Relaxed surfaces of PbBa2KTi2Nb2O12 (P-4m2)

Miller indices refer to the conventional cell with roughly a = 5.7 Å, c = 8.0 Å. A slab's termination, or an adsorbate's site, needn't be the most stable one. Unless it was free, the lattice is the bulk crystal's, which may come from another functional.

A (102) slab (8 Ba, 4 K, 8 Nb, 48 O, 4 Pb and 8 Ti atoms), relaxed in r2SCAN with the first 24 atoms held:
80
Lattice="5.6722 0 0 0 13.8915 0 0 0 28.9406" pbc="T T F"
O 1.409 6.912 12.832
O 4.264 6.912 12.832
O 1.399 0.003 12.867
O 4.273 0.003 12.867
Nb 2.836 12.711 13.634
O 0 2.305 13.651
Ba 2.836 2.311 13.66
Ti 2.836 5.781 13.657
O 0 9.258 13.662
K 2.836 9.257 13.66
O 1.409 4.627 14.447
O 4.264 4.627 14.447
O 1.399 11.594 14.493
O 4.273 11.594 14.493
O 2.836 0.001 15.306
Nb 0 3.486 15.323
Ba 0 6.941 15.297
O 2.836 6.939 15.294
Ti 0 10.416 15.3
Pb 0 13.886 15.297
O 1.409 2.28 16.106
O 4.264 2.28 16.106
O 1.399 9.262 16.141
O 4.273 9.262 16.141
O 0.004 13.572 7.518
O 5.357 6.652 7.582
Pb 5.286 8.782 8.378
Ba 5.664 2.109 8.58
O 2.781 2.175 8.827
O 3.126 9.013 8.92
Ti 5.597 5.655 9.019
Nb 0.04 12.537 8.987
O 1.394 4.603 9.367
O 1.526 11.491 9.412
O 4.203 4.569 9.457
O 4.239 11.515 9.464
Nb 2.817 3.299 10.277
O 5.627 7.02 10.263
Ti 2.845 10.237 10.284
O 0.031 13.879 10.315
K 2.855 13.807 10.422
Ba 2.785 6.886 10.452
O 1.336 2.34 11.187
O 4.24 2.301 11.187
O 1.439 9.237 11.162
O 4.273 9.282 11.266
O 2.715 4.621 12.002
O 2.837 11.597 12.02
Ti 5.662 1.155 12.081
Nb 5.654 8.156 12.089
Ba 0.007 11.522 12.104
Pb 0.154 4.543 12.223
Ti 2.835 1.113 16.875
O 0.003 4.586 16.907
K 2.839 4.668 16.865
Nb 2.837 8.042 16.879
Ba 2.836 11.632 16.881
O 0 11.481 16.987
O 1.4 0.004 17.696
O 4.272 0.003 17.696
O 1.421 6.981 17.792
O 4.248 6.981 17.791
Pb 0 9.459 18.329
Ba 0 2.38 18.497
O 2.835 2.301 18.639
O 2.836 9.293 18.619
Ti 0.001 6.048 18.766
Nb 5.671 12.917 18.76
O 1.386 11.642 19.488
O 4.284 11.643 19.489
O 1.362 4.737 19.585
O 4.311 4.734 19.582
Nb 2.836 3.65 19.961
Ti 2.835 10.587 19.956
O 0.001 0.231 20.1
O 5.669 7.148 20.111
Ba 2.837 7.254 20.444
K 2.835 0.206 20.761
O 2.836 9.618 21.369
O 2.837 2.829 21.525

A (102) slab (8 Ba, 4 K, 8 Nb, 48 O, 4 Pb and 8 Ti atoms), relaxed in r2SCAN with the first 36 atoms held:
80
Lattice="5.6722 0 0 0 13.8915 0 0 0 30.5222" pbc="T T F"
O 0 -0.001 12.813
Nb 2.836 3.452 12.785
O 0 6.937 12.801
Ba 2.836 6.943 12.81
Ti 2.836 10.414 12.807
K 2.836 13.889 12.81
O 1.399 2.334 13.644
O 4.273 2.334 13.644
O 1.409 9.259 13.598
O 4.264 9.259 13.598
Pb 0 4.627 14.447
Ba 0 11.573 14.447
O 2.836 11.571 14.445
Ti 0 1.157 14.451
O 2.836 4.634 14.456
Nb 0 8.118 14.473
O 1.399 0.003 15.292
O 4.273 0.003 15.292
O 1.409 6.912 15.256
O 4.264 6.912 15.256
O 0 2.305 16.075
Ba 2.836 2.311 16.084
Ti 2.836 5.781 16.081
O 0 9.258 16.087
K 2.836 9.257 16.084
Nb 2.836 12.711 16.058
O 1.409 4.627 16.871
O 4.264 4.627 16.871
O 1.399 11.594 16.917
O 4.273 11.594 16.917
O 2.836 0.001 17.73
Nb 0 3.486 17.747
Ba 0 6.941 17.721
O 2.836 6.939 17.719
Ti 0 10.416 17.724
Pb 0 13.886 17.721
Pb 0 13.404 8.148
O 2.836 13.594 8.081
Nb 0 3.205 8.189
O 1.517 2.279 8.596
O 4.155 2.279 8.596
Ti 2.836 0.931 9.332
O 0 4.641 9.335
K 2.836 4.977 9.519
Ba 2.836 11.359 9.561
O 1.355 13.885 10.245
O 4.317 13.885 10.245
O 1.324 6.918 10.514
O 4.348 6.918 10.514
Ti 0 5.839 11.049
Pb 0 8.739 11.012
O 2.836 2.284 11.245
Ba 0 2.33 11.258
O 2.836 9.497 11.285
Nb 0 12.761 11.294
O 1.409 11.649 11.902
O 4.263 11.649 11.902
O 1.399 4.566 12.033
O 4.273 4.566 12.033
O 1.421 2.362 18.484
O 4.251 2.362 18.484
O 1.48 9.288 18.535
O 4.192 9.288 18.535
O 0 11.557 19.068
O 0 4.601 19.242
Nb 2.836 8.035 19.239
K 2.836 4.678 19.304
Ti 2.836 1.054 19.363
Ba 2.836 11.705 19.519
O 1.473 0.178 20.07
O 4.199 0.178 20.07
O 1.444 7.106 20.175
O 4.228 7.106 20.175
Ba 0 2.126 20.869
O 2.836 2.493 21.311
Ti 0 6.378 21.288
O 1.338 4.831 21.961
O 4.335 4.831 21.961
Nb 2.836 3.961 22.397
O 0 7.322 22.609

A (001) slab (4 Ba, 2 K, 4 Nb, 24 O, 2 Pb and 4 Ti atoms), relaxed in r2SCAN with the first 20 atoms held:
40
Lattice="5.6722 0 0 0 5.6722 0 0 0 29.8648" pbc="T T F"
O 1.399 1.409 11.915
O 4.273 1.409 11.915
Ti 0 2.836 11.936
O 1.399 4.264 11.915
O 4.273 4.264 11.915
Nb 2.836 0 11.972
Ba 0 0 13.945
O 2.836 0 13.947
O 0 2.836 13.942
K 2.836 2.836 13.945
Nb 0 2.836 15.917
Ti 2.836 0 15.953
O 1.409 1.399 15.974
O 4.264 1.399 15.974
O 1.409 4.273 15.974
O 4.264 4.273 15.974
O 2.836 0 17.942
Pb 0 0 17.953
O 0 2.836 17.964
Ba 2.836 2.836 17.953
O 1.41 1.408 7.914
O 4.262 1.408 7.914
O 1.41 4.264 7.914
O 4.262 4.264 7.914
Ti 2.836 0 8.032
Nb 0 2.836 8.003
Pb 0 0 9.723
O 2.836 0 9.876
O 0 2.836 9.887
Ba 2.836 2.836 9.934
O 1.394 1.394 19.966
O 4.278 1.394 19.966
O 1.394 4.278 19.966
O 4.278 4.278 19.966
Nb 2.836 0 20.052
Ti 0 2.836 20.09
Ba 0 0 21.934
O 2.836 0 21.946
O 0 2.836 21.896
K 2.836 2.836 21.967

A (211) slab (10 Ba, 5 K, 10 Nb, 60 O, 5 Pb and 10 Ti atoms), relaxed in r2SCAN with the first 42 atoms held:
100
Lattice="9.821 0 0 -3.2689 10.86 0 0 0 29.1208" pbc="T T F"
Ti 9.816 0.003 12.159
Ti -1.633 5.429 12.161
O 0.802 1.738 12.737
O 5.737 1.699 12.772
O -0.009 4.449 12.761
K 4.91 4.444 12.764
O -0.808 7.139 12.788
O 4.078 7.187 12.769
O -1.637 9.875 12.764
Pb 3.276 9.874 12.764
Nb 1.662 3.441 13.379
Nb -0.024 8.902 13.36
O 3.275 2.468 13.975
Ba 8.183 2.47 13.974
O 2.429 5.2 13.986
O 7.397 5.19 13.981
O 1.647 7.894 13.977
Ba 6.548 7.9 13.974
O 0.852 10.61 13.965
O 5.705 10.611 13.954
Ti 4.912 1.48 14.58
Ti 3.271 6.914 14.577
K 1.634 0.495 15.183
O 6.536 0.501 15.18
O 0.802 3.239 15.187
O 5.737 3.19 15.206
Pb 0 5.925 15.183
O 4.908 5.927 15.182
O -0.808 8.61 15.19
O 4.078 8.649 15.156
Nb 6.521 4.954 15.778
Nb 4.938 10.352 15.797
O 4.121 1.242 16.4
O 8.974 1.251 16.405
O 8.192 3.945 16.396
Ba 3.272 3.951 16.392
O 2.429 6.662 16.373
O 7.397 6.662 16.384
Ba 1.638 9.381 16.392
O 6.551 9.379 16.393
Ti -0.005 2.966 16.996
Ti -1.633 8.392 16.998
O 0.79 0.231 7.469
Nb 2.053 0.402 8.717
O 0.188 9.91 8.788
Ba 5.154 10.475 9.034
O 2.723 2.101 9.051
Ba 6.611 4.994 9.142
O 7.562 2.356 9.222
O 1.778 4.685 9.182
O 5.802 7.681 9.188
Ti 3.235 3.968 9.876
Ti 1.716 9.544 9.916
O 3.138 8.397 10.038
O 1.005 0.083 10.241
O 5.763 0.256 10.222
O 5.027 3.026 10.218
Pb 0.018 3.438 10.162
O 4.153 5.619 10.243
K -1.596 8.23 10.33
O -0.917 5.516 10.365
Nb 6.636 2.09 10.85
Nb 4.989 7.396 10.826
O 8.203 0.922 11.485
O 2.509 3.672 11.546
Ba 1.659 6.406 11.493
O 6.533 6.424 11.526
O 0.832 9.138 11.46
O 5.647 9.17 11.494
O 7.36 3.708 11.608
Ba 3.338 1.07 11.706
O 0.776 4.707 17.536
K 4.843 7.334 17.468
O 1.671 1.972 17.598
O 5.716 4.716 17.622
O -0.071 7.448 17.733
O -0.758 10.042 17.699
O 4.106 10.122 17.704
Pb 6.805 2.232 17.893
Nb 3.291 1.124 18.262
Nb 1.615 6.283 18.383
O 9.005 2.701 18.69
Ba 0.02 0.184 18.802
O 4.033 2.773 18.866
O 3.205 5.331 18.861
O 2.49 8.116 18.861
Ba -1.59 5.352 19.002
O 7.255 8.288 19.026
O 1.71 10.778 19.05
Ti 3.205 9.692 19.217
Ti 4.995 4.455 19.305
Pb -0.203 9.189 19.832
O 2.379 0.59 19.885
O 6.384 3.563 19.91
O 0.721 6.015 19.95
O 5.549 6.192 20.12
K 1.593 3.405 20.197
O 4.731 9.391 20.347
Nb 6.061 7.96 20.481
O 7.068 8.108 21.89
